Relaxed crystal structures

VO2F (Cc), relaxed in r2SCAN:
{"group": "Ia", "cell": {"a": 7.329, "b": 4.976, "c": 5.327, "beta": 92.34}, "sites": [["V", "4a", 0, 0.0117, 0.065], ["O", "4a", 0.0424, 0.7969, 0.2885], ["O", "4a", 0.9558, 0.2901, 0.2114], ["F", "4a", 0.75, 0.9034, -0.0007]]}

VO2F (Pc), relaxed in r2SCAN:
{"group": "Pc", "cell": {"a": 3.898, "b": 5.139, "c": 5.128, "beta": 88.88}, "sites": [["V", "2a", 0.09, 0.2294, 0.01], ["O", "2a", 0.0169, 0.0351, 0.2725], ["O", "2a", 0.4967, 0.2557, -0.009], ["F", "2a", 0.9975, 0.5455, 0.1877]]}

VO2F (Pc), relaxed in r2SCAN:
{"group": "Pc", "cell": {"a": 7.564, "b": 5.05, "c": 5.156, "beta": 91.35}, "sites": [["V", "2a", 0, 0.2182, 0], ["V", "2a", 0.4913, 0.2392, 0.9911], ["O", "2a", 0.0673, 0.0384, 0.2618], ["O", "2a", 0.2894, 0.3308, 0.962], ["O", "2a", 0.4926, 0.0302, 0.2471], ["O", "2a", 0.7907, 0.1783, 0.9879], ["F", "2a", 0.0029, 0.4506, 0.6668], ["F", "2a", 0.5742, 0.4628, 0.685]]}

VO2F (Pc), relaxed in PBEsol:
{"group": "Pc", "cell": {"a": 3.86, "b": 5.162, "c": 5.152, "beta": 88.83}, "sites": [["V", "2a", 0.09, 0.2292, 0.01], ["O", "2a", 0.0203, 0.0285, 0.2652], ["O", "2a", 0.5031, 0.2548, -0.0103], ["F", "2a", 1.0006, 0.5403, 0.1904]]}

CsMoO3F (Cm), relaxed in r2SCAN:
{"group": "Cm", "cell": {"a": 5.55, "b": 5.522, "c": 6.648, "beta": 89.19}, "sites": [["Cs", "2a", 0.5, 0, 0.5], ["Mo", "2a", 0.0488, 0, -0.0106], ["O", "4b", 0.2487, 0.2473, -0.039], ["O", "2a", -0.0105, 0, 0.2459], ["F", "2a", -0.0132, 0, 0.6867]]}

CsWO3F (Cm), relaxed in r2SCAN:
{"group": "Cm", "cell": {"a": 5.438, "b": 5.429, "c": 6.808, "beta": 89.48}, "sites": [["Cs", "2a", 0.5, 0, 0.5], ["W", "2a", 0.0283, 0, 0.9911], ["O", "4b", 0.2474, 0.2516, 0.961], ["O", "2a", 0.9964, 0, 0.2466], ["F", "2a", 0.9931, 0, 0.689]]}

RbWO3F (Cm), relaxed in r2SCAN:
{"group": "Cm", "cell": {"a": 5.377, "b": 5.372, "c": 6.646, "beta": 88.47}, "sites": [["Rb", "2a", 0.5, 0, 0.5], ["W", "2a", 0.0084, 0, 0.9709], ["O", "4b", 0.2344, 0.2534, 0.9357], ["O", "2a", 0.9796, 0, 0.2324], ["F", "2a", 0.9922, 0, 0.6567]]}

PbScO2F (P4mm), relaxed in r2SCAN:
{"group": "P4mm", "cell": {"a": 4.093, "c": 4.355}, "sites": [["Pb", "1a", 0, 0, 0], ["Sc", "1b", 0.5, 0.5, 0.6208], ["O", "2c", 0.5, 0, 0.7013], ["F", "1b", 0.5, 0.5, 0.1552]]}

VO2F (P1), relaxed in r2SCAN:
{"group": "P1", "cell": {"a": 5.264, "b": 5.071, "c": 5.159, "alpha": 118.48, "beta": 120.64, "gamma": 62.13}, "sites": [["V", "1a", 0.045, 0.98, 0.02], ["V", "1a", 0.494, 0.467, 0.4811], ["O", "1a", 0.2262, 0.8535, 0.792], ["O", "1a", 0.2304, 0.7167, 0.2174], ["O", "1a", 0.2335, 0.2804, 0.3512], ["O", "1a", 0.7197, 0.223, 0.2926], ["F", "1a", 0.7117, 0.8088, 0.7183], ["F", "1a", 0.7389, 0.3664, 0.864]]}

VO2F (Pc), no spin, relaxed in r2SCAN:
{"group": "Pc", "cell": {"a": 3.898, "b": 5.139, "c": 5.128, "beta": 91.14}, "sites": [["V", "2a", 0, 0.2294, 0], ["O", "2a", 0.0733, 0.0353, 0.2623], ["O", "2a", 0.5934, 0.2555, 0.9808], ["F", "2a", 0.0924, 0.4544, 0.6775]]}
